Relaxed structures from a DFT study of Hf(NEtMe)4 adsorbed on bare InP(110)

They can include metastable forms and reference structures, such as a clean host or a free molecule. Learned potentials proposed many of the starting structures, and made any amorphous part.

A slab (C12H32HfIn30N4P30), relaxed in r2SCAN+rVV10 with the first 24 atoms held:
109
Lattice="12.4857 0 0 0 11.7716 0 0 0 33" pbc="T T F"
P 2.082 1.655 5
P 6.243 1.657 5.001
P 10.404 1.655 5
P 2.081 7.543 5.002
P 6.243 7.545 5.001
P 10.405 7.543 5.002
In 0 0.414 5.651
In 4.163 0.413 5.651
In 8.323 0.413 5.651
In 0 6.3 5.651
In 4.162 6.301 5.651
In 8.323 6.301 5.651
In 2.083 2.927 7.23
In 6.243 2.928 7.231
In 10.403 2.927 7.23
In 2.08 8.813 7.234
In 6.243 8.815 7.232
In 10.406 8.813 7.234
P 0 4.403 7.308
P 4.162 4.407 7.311
P 8.323 4.407 7.311
P 0 10.293 7.313
P 4.161 10.292 7.313
P 8.325 10.292 7.313
P 2.087 1.462 9.359
P 6.243 1.455 9.357
P 10.409 1.47 9.365
In 4.165 5.924 9.369
In 8.31 5.928 9.366
In 12.482 5.936 9.357
P 2.084 7.423 9.409
P 6.236 7.428 9.404
P 10.396 7.414 9.393
In 0.004 11.741 9.43
In 8.33 11.747 9.405
In 4.163 11.724 9.461
In 2.055 2.966 11.419
P 4.181 4.36 11.386
P 8.303 4.402 11.393
P 12.457 4.404 11.384
In 6.249 2.881 11.475
In 10.382 2.935 11.463
P 0.01 10.295 11.545
P 8.338 10.282 11.515
In 2.109 8.805 11.603
In 6.23 8.824 11.587
In 10.429 8.801 11.57
P 4.169 10.325 11.618
In 8.328 0.461 13.114
In 0.007 6.202 13.116
In 4.241 6.194 13.073
In 8.339 6.236 13.095
In 12.355 0.356 13.311
In 4.19 0.36 13.466
P 2.04 1.655 13.556
P 6.292 1.74 13.738
P 10.348 1.793 13.725
P 2.139 7.354 13.748
P 6.271 7.471 13.788
P 10.42 7.461 13.782
H 12.483 9.26 14.514
H 1.597 9.97 14.64
H 3.507 9.565 15.137
C 0.647 9.85 15.169
H 10.579 10.429 15.308
H 2.058 3.759 15.369
H 0.36 4.209 15.408
H 5.164 10.037 15.499
N 0.054 11.162 15.456
H 4.378 2.558 15.701
N 3.754 11.621 15.68
C 4.117 10.193 15.79
C 1.194 3.828 16.033
C 11.181 11.018 16.015
H 10.73 0.24 16.061
Hf 1.65 0.652 16.128
H 0.837 9.247 16.063
H 5.705 0.465 16.239
N 0.858 2.49 16.484
C 4.668 0.59 16.579
C 4.348 2.071 16.677
H 11.272 2.865 16.669
H 1.774 5.79 16.701
H 4.017 9.822 16.816
H 3.37 2.26 17.139
C 1.484 4.834 17.142
C 12.109 2.463 17.256
H 5.082 2.566 17.315
H 11.484 9.322 17.345
C 11.127 10.352 17.381
H 11.854 1.438 17.541
H 4.604 0.14 17.581
H 2.026 9.905 17.62
H 10.094 10.326 17.731
H 2.306 4.487 17.773
H 0.616 5.012 17.779
N 1.789 0.169 18.113
H 11.728 10.902 18.108
H 12.185 3.035 18.19
C 2.009 10.558 18.496
H 1.809 2.092 18.887
H 2.969 10.428 19.02
H 1.22 10.172 19.153
C 1.883 1.067 19.256
H 2.88 0.967 19.717
H 12.305 0.919 19.909
C 0.823 0.847 20.332
H 0.92 11.644 20.813
H 0.918 1.607 21.11

A slab (C12H32HfIn30N4P30), relaxed in r2SCAN+rVV10 with the first 24 atoms held:
109
Lattice="12.4857 0 0 0 11.7716 0 0 0 33" pbc="T T F"
P 2.082 1.655 5
P 6.243 1.657 5.001
P 10.404 1.655 5
P 2.081 7.543 5.002
P 6.243 7.545 5.001
P 10.405 7.543 5.002
In 0 0.414 5.651
In 4.163 0.413 5.651
In 8.323 0.413 5.651
In 0 6.3 5.651
In 4.162 6.301 5.651
In 8.323 6.301 5.651
In 2.083 2.927 7.23
In 6.243 2.928 7.231
In 10.403 2.927 7.23
In 2.08 8.813 7.234
In 6.243 8.815 7.232
In 10.406 8.813 7.234
P 0 4.403 7.308
P 4.162 4.407 7.311
P 8.323 4.407 7.311
P 0 10.293 7.313
P 4.161 10.292 7.313
P 8.325 10.292 7.313
In 4.163 0.044 9.368
In 8.314 0.046 9.366
In 12.48 0.048 9.364
P 2.079 1.54 9.406
P 6.237 1.544 9.405
P 10.399 1.536 9.398
In 0.003 5.846 9.435
In 8.324 5.862 9.405
P 2.084 7.343 9.356
P 6.242 7.348 9.363
P 10.409 7.347 9.36
In 4.164 5.843 9.45
In 2.076 8.832 11.425
P 4.181 10.255 11.382
P 8.317 10.285 11.389
P 12.468 10.271 11.386
P 8.323 4.402 11.52
In 6.25 8.784 11.479
In 10.388 8.807 11.456
In 2.08 2.932 11.592
In 6.223 2.933 11.594
In 10.429 2.939 11.571
P -0.001 4.445 11.577
P 4.158 4.436 11.6
In 4.222 0.3 13.09
In 8.355 0.347 13.089
In 12.481 0.329 13.085
In 8.309 6.35 13.123
In 4.188 6.25 13.423
In 12.388 6.29 13.375
P 2.054 7.588 13.601
P 2.118 1.48 13.735
P 6.27 7.642 13.746
P 10.33 7.681 13.728
P 6.275 1.559 13.781
P 10.425 1.59 13.777
H 0.082 3.517 14.544
H 1.685 4.228 14.501
H 3.693 3.605 14.77
C 0.8 4.1 15.133
H 5.34 4.025 15.197
H 4.244 9.502 15.279
N 0.244 5.407 15.527
H 2.969 10.716 15.506
C 4.3 4.075 15.55
H 10.703 4.823 15.6
N 3.924 5.504 15.649
H 0.985 9.725 15.614
H 1.083 3.47 15.985
C 3.756 10.152 16.012
H 0.158 8.27 16.102
H 5.913 6.02 16.205
Hf 2.041 6.428 16.247
C 11.483 5.179 16.288
H 10.717 7.205 16.373
H 4.744 7.295 16.436
C 0.897 9.008 16.444
H 4.494 10.865 16.39
C 4.881 6.213 16.518
H 4.588 2.256 16.624
C 4.176 3.249 16.818
N 2.16 8.377 16.766
H 11.655 4.353 16.992
C 10.991 6.393 17.048
H 3.136 3.128 17.117
C 3.178 9.327 17.166
H 0.46 9.515 17.316
H 4.774 5.919 17.568
H 10.102 6.127 17.624
H 4.729 3.682 17.654
H 11.75 6.751 17.748
H 3.996 8.795 17.662
H 1.163 3.844 17.819
H 2.758 10.01 17.921
N 1.954 5.744 18.184
C 1.486 4.45 18.667
H 3.006 7.406 18.949
H 2.325 3.906 19.131
H 11.981 5.078 19.282
C 2.462 6.532 19.3
C 0.34 4.511 19.676
H 12.482 3.5 19.902
H 3.146 5.931 19.918
H 1.661 6.893 19.958
H 0.649 4.971 20.615

A slab (C12H32HfIn30N4P30), relaxed in r2SCAN+rVV10 with the first 24 atoms held:
109
Lattice="12.4857 0 0 0 11.7716 0 0 0 33" pbc="T T F"
P 2.082 1.655 5
P 6.243 1.657 5.001
P 10.404 1.655 5
P 2.081 7.543 5.002
P 6.243 7.545 5.001
P 10.405 7.543 5.002
In 0 0.414 5.651
In 4.163 0.413 5.651
In 8.323 0.413 5.651
In 0 6.3 5.651
In 4.162 6.301 5.651
In 8.323 6.301 5.651
In 2.083 2.927 7.23
In 6.243 2.928 7.231
In 10.403 2.927 7.23
In 2.08 8.813 7.234
In 6.243 8.815 7.232
In 10.406 8.813 7.234
P 0 4.403 7.308
P 4.162 4.407 7.311
P 8.323 4.407 7.311
P 0 10.293 7.313
P 4.161 10.292 7.313
P 8.325 10.292 7.313
P 2.093 1.481 9.36
P 6.239 1.499 9.405
P 10.408 1.483 9.365
In 4.175 5.906 9.382
In 8.307 5.901 9.386
In 12.482 5.925 9.363
P 2.09 7.402 9.392
P 6.241 7.417 9.403
P 10.392 7.401 9.39
In 4.173 11.748 9.44
In 0.007 11.769 9.391
In 8.317 11.77 9.398
P 0.001 4.419 11.409
P 4.166 4.403 11.444
P 8.311 4.364 11.43
In 2.082 2.94 11.463
In 10.417 2.939 11.477
P 0.013 10.281 11.478
P 8.323 10.284 11.485
In 6.213 2.894 11.581
In 2.111 8.815 11.554
In 6.228 8.817 11.583
In 10.409 8.815 11.55
P 4.162 10.328 11.572
In 8.343 0.408 13.141
In 12.481 0.45 13.078
In 8.379 6.236 13.086
In 0.007 6.273 13.095
In 4.175 6.252 13.144
In 4.08 0.314 13.446
P 10.413 1.699 13.71
P 2.017 1.766 13.688
P 6.252 1.612 13.804
P 6.3 7.445 13.759
P 2.083 7.502 13.768
P 10.42 7.516 13.775
H 4.265 9.381 14.504
H 5.159 4.09 14.993
H 3.426 4.532 15.146
H 7.709 10.325 15.287
H 5.675 9.889 15.385
H 2.003 10.6 15.435
C 4.58 9.822 15.461
H 9.159 11.334 15.532
N 4.043 11.204 15.58
C 4.342 4.277 15.695
H 3.691 2.251 15.823
C 8.298 10.862 16.039
H 2.267 0.443 16.106
C 2.661 11.197 16.082
H 4.607 5.124 16.331
H 9.707 1.763 16.417
C 4.075 3.016 16.519
H 4.815 7.954 16.464
H 3.157 8.548 16.482
C 4.201 8.851 16.569
H 8.252 2.71 16.716
H 8.727 10.094 16.702
N 7.498 0.046 16.759
Hf 5.541 0.544 16.759
H 2.608 10.781 17.091
C 8.976 2.035 17.179
N 5.225 2.491 17.224
H 3.245 3.218 17.22
H 4.366 9.276 17.557
C 8.267 0.812 17.743
H 6.155 4.268 17.92
H 9.5 2.574 17.973
H 6.594 9.316 18.009
H 8.996 0.145 18.228
C 5.686 3.347 18.291
H 7.583 1.122 18.545
H 3.409 1.141 18.552
N 5.033 11.549 18.588
H 6.425 2.83 18.905
H 4.855 3.644 18.95
C 6.75 9.747 18.999
H 7.634 10.379 18.954
C 3.86 0.387 19.202
H 3.087 11.408 19.425
C 5.532 10.514 19.479
H 6.953 8.929 19.693
H 4.717 9.793 19.672
H 4.114 0.883 20.151
H 5.755 10.959 20.464

The free adsorbate (C12H32HfN4), relaxed in r2SCAN+rVV10:
49
C12H32HfN4
Hf 0.08 -0.159 -0.355
C -0.63 0.952 3.564
C 0.479 0.677 2.55
N 0.22 -0.439 1.656
C 0.15 -1.717 2.334
H -1.581 1.121 3.056
H -0.757 0.119 4.257
H -0.394 1.839 4.155
H 1.426 0.509 3.091
H 0.63 1.578 1.942
H 0.073 -2.527 1.605
H 1.051 -1.896 2.943
H -0.717 -1.803 3.003
C 0.079 3.931 -0.736
C -0.44 2.731 -1.525
N -0.861 1.616 -0.696
C -2.108 1.853 0.006
H 0.94 3.64 -0.13
H -0.684 4.337 -0.07
H 0.389 4.732 -1.41
H -1.274 3.052 -2.169
H 0.353 2.384 -2.195
H -2.05 2.69 0.716
H -2.393 0.97 0.589
H -2.934 2.064 -0.69
C 3.498 -0.128 0.663
C 3.308 -0.201 -0.839
N 1.917 -0.144 -1.228
C 1.761 -0.148 -2.673
H 2.982 -0.95 1.165
H 3.095 0.806 1.06
H 4.558 -0.178 0.917
H 3.858 0.627 -1.316
H 3.769 -1.126 -1.226
H 0.698 -0.13 -2.955
H 2.194 -1.048 -3.134
H 2.234 0.727 -3.142
C -3.174 -2.638 -0.311
C -2.424 -1.747 -1.299
N -0.985 -1.729 -1.105
C -0.336 -2.963 -1.503
H -4.251 -2.589 -0.485
H -2.974 -2.318 0.714
H -2.872 -3.682 -0.403
H -2.8 -0.722 -1.208
H -2.659 -2.068 -2.328
H -0.574 -3.226 -2.546
H -0.622 -3.82 -0.878
H 0.751 -2.861 -1.43
